Relaxed crystal structures

Mg3B4 (R-3m), relaxed in rev-vdW-DF2:
{"group": "R-3m", "cell": {"a": 3.105, "c": 28.378}, "sites": [["Mg", "3a", 0, 0, 0], ["Mg", "6c", 0, 0, 0.1196], ["B", "6c", 0, 0, 0.3944], ["B", "6c", 0, 0, 0.2721]]}

LiMg2B4 (R-3m), relaxed in rev-vdW-DF2:
{"group": "R-3m", "cell": {"a": 3.06, "c": 28.312}, "sites": [["Li", "3a", 0, 0, 0], ["Mg", "6c", 0, 0, 0.1192], ["B", "6c", 0, 0, 0.3934], ["B", "6c", 0, 0, 0.2732]]}

Li2MgB4 (R-3m), relaxed in rev-vdW-DF2:
{"group": "R-3m", "cell": {"a": 3.041, "c": 28.089}, "sites": [["Mg", "3a", 0, 0, 0], ["Li", "6c", 0, 0, 0.1149], ["B", "6c", 0, 0, 0.3964], ["B", "6c", 0, 0, 0.2702]]}

LiZr2N2Cl2 (R-3m), relaxed in rev-vdW-DF2:
{"group": "R-3m", "cell": {"a": 3.672, "c": 28.819}, "sites": [["Li", "3a", 0, 0, 0], ["Zr", "6c", 0, 0, 0.2073], ["N", "6c", 0, 0, 0.1323], ["Cl", "6c", 0, 0, 0.3831]]}

ScZr2N2S2 (R-3m), relaxed in rev-vdW-DF2:
{"group": "R-3m", "cell": {"a": 3.628, "c": 28.768}, "sites": [["Sc", "3a", 0, 0, 0], ["Zr", "6c", 0, 0, 0.211], ["N", "6c", 0, 0, 0.1361], ["S", "6c", 0, 0, 0.387]]}

Mg3B2O2 (R-3m), relaxed in rev-vdW-DF2:
{"group": "R-3m", "cell": {"a": 3.029, "c": 25.35}, "sites": [["Mg", "3a", 0, 0, 0], ["Mg", "6c", 0, 0, 0.4307], ["O", "6c", 0, 0, 0.2855], ["B", "6c", 0, 0, 0.1661]]}

Pd4H3 (R-3m), relaxed in rev-vdW-DF2:
{"group": "R-3m", "cell": {"a": 2.885, "c": 28.101}, "sites": [["Pd", "6c", 0, 0, 0.1258], ["Pd", "6c", 0, 0, 0.375], ["H", "3a", 0, 0, 0], ["H", "6c", 0, 0, 0.2392]]}

Nb3B2C2 (R-3m), relaxed in rev-vdW-DF2:
{"group": "R-3m", "cell": {"a": 3.123, "c": 25.714}, "sites": [["Nb", "3a", 0, 0, 0], ["Nb", "6c", 0, 0, 0.4344], ["C", "6c", 0, 0, 0.2833], ["B", "6c", 0, 0, 0.1668]]}

Nb2MoB2C2 (R-3m), relaxed in rev-vdW-DF2:
{"group": "R-3m", "cell": {"a": 3.082, "c": 25.797}, "sites": [["Mo", "3a", 0, 0, 0], ["Nb", "6c", 0, 0, 0.4341], ["C", "6c", 0, 0, 0.284], ["B", "6c", 0, 0, 0.1661]]}

HfNb2B2N2 (R-3m), relaxed in rev-vdW-DF2:
{"group": "R-3m", "cell": {"a": 3.105, "c": 25.999}, "sites": [["Hf", "3a", 0, 0, 0], ["Nb", "6c", 0, 0, 0.4353], ["N", "6c", 0, 0, 0.2832], ["B", "6c", 0, 0, 0.1685]]}

Mg3B2O2 (R-3m), relaxed in r2SCAN+rVV10:
{"group": "R-3m", "cell": {"a": 3.011, "c": 25.134}, "sites": [["Mg", "3a", 0, 0, 0], ["Mg", "6c", 0, 0, 0.4305], ["O", "6c", 0, 0, 0.2857], ["B", "6c", 0, 0, 0.1661]]}

Mg3B2O2 (R-3m), relaxed in rev-vdW-DF2:
{"group": "R-3m", "cell": {"a": 3.027, "c": 50.609}, "sites": [["Mg", "3a", 0, 0, 0], ["Mg", "3b", 0, 0, 0.5], ["Mg", "6c", 0, 0, 0.0699], ["Mg", "6c", 0, 0, 0.2147], ["B", "6c", 0, 0, 0.368], ["B", "6c", 0, 0, 0.2983], ["O", "6c", 0, 0, 0.428], ["O", "6c", 0, 0, 0.1426]]}

Mg3B2O2 (P-3m1), relaxed in rev-vdW-DF2:
{"group": "P-3m1", "cell": {"a": 3.027, "c": 25.274}, "sites": [["Mg", "1a", 0, 0, 0], ["O", "2d", "1/3", "2/3", 0.0481], ["Mg", "2d", "1/3", "2/3", 0.9038], ["O", "2c", 0, 0, 0.1444], ["Mg", "2d", "1/3", "2/3", 0.1925], ["O", "2d", "1/3", "2/3", 0.7596], ["Mg", "2c", 0, 0, 0.29], ["B", "2d", "1/3", "2/3", 0.3597], ["B", "2d", "1/3", "2/3", 0.6393], ["Mg", "2c", 0, 0, 0.4307], ["B", "2d", "1/3", "2/3", 0.5003]]}
